Relaxed point defects in AgGaO2 (R-3m)

Each is one defect in a periodic cell, named by the atoms that it adds and removes. Nearby atoms may have rearranged, and its site needn't be the most stable one. Unless it was free, the lattice is the bulk crystal's, which may come from another functional.

Zn in place of one Ga atom (Ag18Ga17O36Zn, charge -1), relaxed in r2SCAN:
72
Lattice="-2.9837 -6.8905 6.2086 -7.4592 -0.8613 -6.2086 0 -8.6131 -6.2086" pbc="T T T"
O -7.454 -9.479 -10.32
Ga -5.963 -10.34 -9.315
Ga -7.46 -7.759 -9.312
O -7.451 -11.2 -8.31
O -5.967 -8.626 -8.304
O -2.989 -8.623 -8.301
O -7.466 -6.048 -8.316
Ag -8.949 -13.786 -6.212
Ag -7.455 -11.215 -6.209
Ag -4.472 -11.201 -6.212
Ag -5.954 -8.612 -6.205
Ag -2.98 -8.616 -6.203
Ag -7.457 -6.035 -6.218
Ag -4.472 -6.032 -6.202
Ag -5.975 -3.457 -6.214
Ag -7.455 -0.865 -6.208
O -8.96 -13.804 -4.109
O -5.963 -13.8 -4.107
O -7.458 -11.297 -4.138
O -4.462 -11.207 -4.122
O -1.483 -11.195 -4.119
O -9.034 -8.567 -4.135
O -5.884 -8.568 -4.133
O -2.964 -8.613 -4.106
O -7.455 -6.016 -4.123
O -4.464 -6.019 -4.103
O -1.495 -6.036 -4.114
O -5.962 -3.441 -4.115
O -2.987 -3.447 -4.115
Ga -7.46 -14.646 -3.103
Ga -8.945 -12.056 -3.111
Ga -5.971 -12.054 -3.107
Ga -2.982 -12.059 -3.108
Zn -7.461 -9.481 -3.096
Ga -4.483 -9.478 -3.106
Ga -1.486 -9.478 -3.106
Ga -8.945 -6.901 -3.107
Ga -5.971 -6.903 -3.104
Ga -2.983 -6.896 -3.1
Ga -7.455 -4.311 -3.109
Ga -4.471 -4.308 -3.107
Ga -1.488 -4.31 -3.11
Ga -2.983 -1.726 -3.106
O -7.46 -12.941 -2.089
O -4.468 -12.934 -2.102
O -9.033 -10.391 -2.077
O -5.882 -10.388 -2.075
O -2.963 -10.338 -2.107
O -1.483 -7.759 -2.095
O -7.458 -7.66 -2.075
O -4.458 -7.749 -2.088
O -8.952 -5.155 -2.104
O -5.955 -5.154 -2.103
O -2.976 -5.169 -2.097
O -4.473 -2.588 -2.1
O -1.506 -2.592 -2.105
Ag -4.473 -12.924 -0.005
Ag -5.953 -10.347 -0.003
Ag -2.977 -10.34 -0.011
Ag -4.473 -7.754 0.006
Ag -7.456 -7.743 -0.002
Ag -1.497 -7.749 0.002
Ag -5.962 -5.172 0
Ag -2.981 -5.169 0.003
Ag -1.49 -2.588 -0.008
O -2.997 -10.347 2.083
O -7.46 -7.757 2.097
O -4.491 -7.755 2.104
O -2.99 -5.16 2.1
Ga -2.972 -8.617 3.101
Ga -4.476 -6.035 3.106
O -2.994 -6.89 4.118

Zn in place of one Ga atom (Ag18Ga17O36Zn, charge +1), relaxed in r2SCAN:
72
Lattice="-2.9837 -6.8905 6.2086 -7.4592 -0.8613 -6.2086 0 -8.6131 -6.2086" pbc="T T T"
O -7.457 -9.475 -10.307
Ga -5.965 -10.337 -9.302
Ga -7.458 -7.757 -9.299
O -7.455 -11.197 -8.287
O -5.966 -8.62 -8.284
O -2.988 -8.619 -8.289
O -7.469 -6.043 -8.294
Ag -8.958 -13.782 -6.198
Ag -7.466 -11.215 -6.194
Ag -4.483 -11.192 -6.2
Ag -5.957 -8.605 -6.192
Ag -2.987 -8.614 -6.192
Ag -7.449 -6.029 -6.202
Ag -4.481 -6.029 -6.192
Ag -5.972 -3.454 -6.201
Ag -7.446 -0.865 -6.196
O -8.956 -13.797 -4.1
O -5.962 -13.791 -4.101
O -7.458 -11.276 -4.128
O -4.465 -11.198 -4.108
O -1.486 -11.191 -4.107
O -9.008 -8.58 -4.126
O -5.891 -8.571 -4.128
O -2.964 -8.608 -4.096
O -7.456 -6.018 -4.114
O -4.465 -6.018 -4.1
O -1.492 -6.031 -4.103
O -5.967 -3.441 -4.111
O -2.987 -3.443 -4.115
Ga -7.458 -14.642 -3.092
Ga -8.948 -12.056 -3.096
Ga -5.972 -12.053 -3.096
Ga -2.984 -12.057 -3.095
Zn -7.462 -9.476 -3.089
Ga -4.479 -9.472 -3.096
Ga -1.487 -9.476 -3.091
Ga -8.948 -6.894 -3.088
Ga -5.971 -6.898 -3.091
Ga -2.984 -6.893 -3.089
Ga -7.461 -4.307 -3.095
Ga -4.477 -4.305 -3.095
Ga -1.492 -4.307 -3.096
Ga -2.985 -1.722 -3.094
O -7.462 -12.931 -2.072
O -4.474 -12.928 -2.083
O -9.026 -10.382 -2.058
O -5.906 -10.371 -2.057
O -2.972 -10.336 -2.083
O -1.487 -7.757 -2.07
O -7.46 -7.676 -2.059
O -4.466 -7.748 -2.07
O -8.956 -5.157 -2.085
O -5.963 -5.156 -2.087
O -2.983 -5.168 -2.082
O -4.475 -2.585 -2.088
O -1.509 -2.591 -2.089
Ag -4.482 -12.932 0.009
Ag -5.938 -10.357 0.006
Ag -2.987 -10.335 0.005
Ag -7.446 -7.734 0.008
Ag -4.466 -7.749 0.017
Ag -1.514 -7.73 0.018
Ag -5.957 -5.166 0.011
Ag -2.972 -5.153 0.014
Ag -1.484 -2.581 0.006
O -2.993 -10.342 2.093
O -7.46 -7.753 2.101
O -4.485 -7.751 2.106
O -2.985 -5.159 2.105
Ga -2.98 -8.617 3.12
Ga -4.475 -6.031 3.118
O -2.992 -6.891 4.129

Zn in place of one Ga atom (Ag18Ga17O36Zn, atomic moments summing to 1 μB), relaxed in r2SCAN:
72
Lattice="-2.9837 -6.8905 6.2086 -7.4592 -0.8613 -6.2086 0 -8.6131 -6.2086" pbc="T T T"
O -7.455 -9.477 -10.318
Ga -5.963 -10.34 -9.315
Ga -7.457 -7.759 -9.312
O -7.451 -11.199 -8.305
O -5.966 -8.625 -8.299
O -2.987 -8.623 -8.302
O -7.467 -6.046 -8.31
Ag -8.955 -13.788 -6.21
Ag -7.469 -11.216 -6.208
Ag -4.481 -11.198 -6.212
Ag -5.961 -8.611 -6.205
Ag -2.986 -8.619 -6.204
Ag -7.451 -6.032 -6.216
Ag -4.478 -6.035 -6.203
Ag -5.967 -3.457 -6.215
O -8.957 -13.8 -4.109
O -5.962 -13.799 -4.11
O -7.456 -11.288 -4.138
O -4.463 -11.204 -4.119
O -1.485 -11.195 -4.117
O -9.017 -8.578 -4.138
O -5.886 -8.571 -4.136
O -2.962 -8.611 -4.106
O -7.456 -6.019 -4.126
O -4.465 -6.021 -4.109
O -1.493 -6.034 -4.114
O -5.964 -3.442 -4.121
O -2.987 -3.447 -4.124
Ga -7.458 -14.647 -3.104
Ga -8.945 -12.058 -3.111
Ga -5.969 -12.058 -3.11
Ga -2.981 -12.06 -3.107
Zn -7.46 -9.48 -3.104
Ga -4.477 -9.477 -3.111
Ga -1.485 -9.479 -3.105
Ga -8.947 -6.897 -3.102
Ga -5.972 -6.901 -3.103
Ga -2.983 -6.896 -3.102
Ga -7.457 -4.31 -3.107
Ga -4.474 -4.308 -3.107
Ga -1.49 -4.31 -3.109
Ga -2.983 -1.725 -3.106
O -7.459 -12.937 -2.086
O -4.47 -12.931 -2.097
O -9.029 -10.387 -2.075
O -5.899 -10.377 -2.074
O -2.968 -10.338 -2.099
O -4.462 -7.751 -2.085
O -1.484 -7.758 -2.086
O -7.46 -7.671 -2.075
O -8.953 -5.157 -2.101
O -5.958 -5.158 -2.103
O -2.979 -5.171 -2.097
O -4.473 -2.589 -2.102
O -1.508 -2.594 -2.105
Ag -4.482 -12.936 -0.004
Ag -5.941 -10.356 -0.007
Ag -2.986 -10.343 -0.008
Ag -10.431 -7.758 0.001
Ag -4.466 -7.751 0.005
Ag -7.444 -7.743 -0.004
Ag -1.512 -7.738 0.004
Ag -5.957 -5.17 -0.001
Ag -2.972 -5.157 0.002
Ag -1.482 -2.585 -0.007
O -2.994 -10.345 2.081
O -7.459 -7.757 2.093
O -4.486 -7.755 2.097
O -2.987 -5.163 2.096
Ga -2.976 -8.619 3.106
Ga -4.476 -6.034 3.106
O -2.992 -6.892 4.116
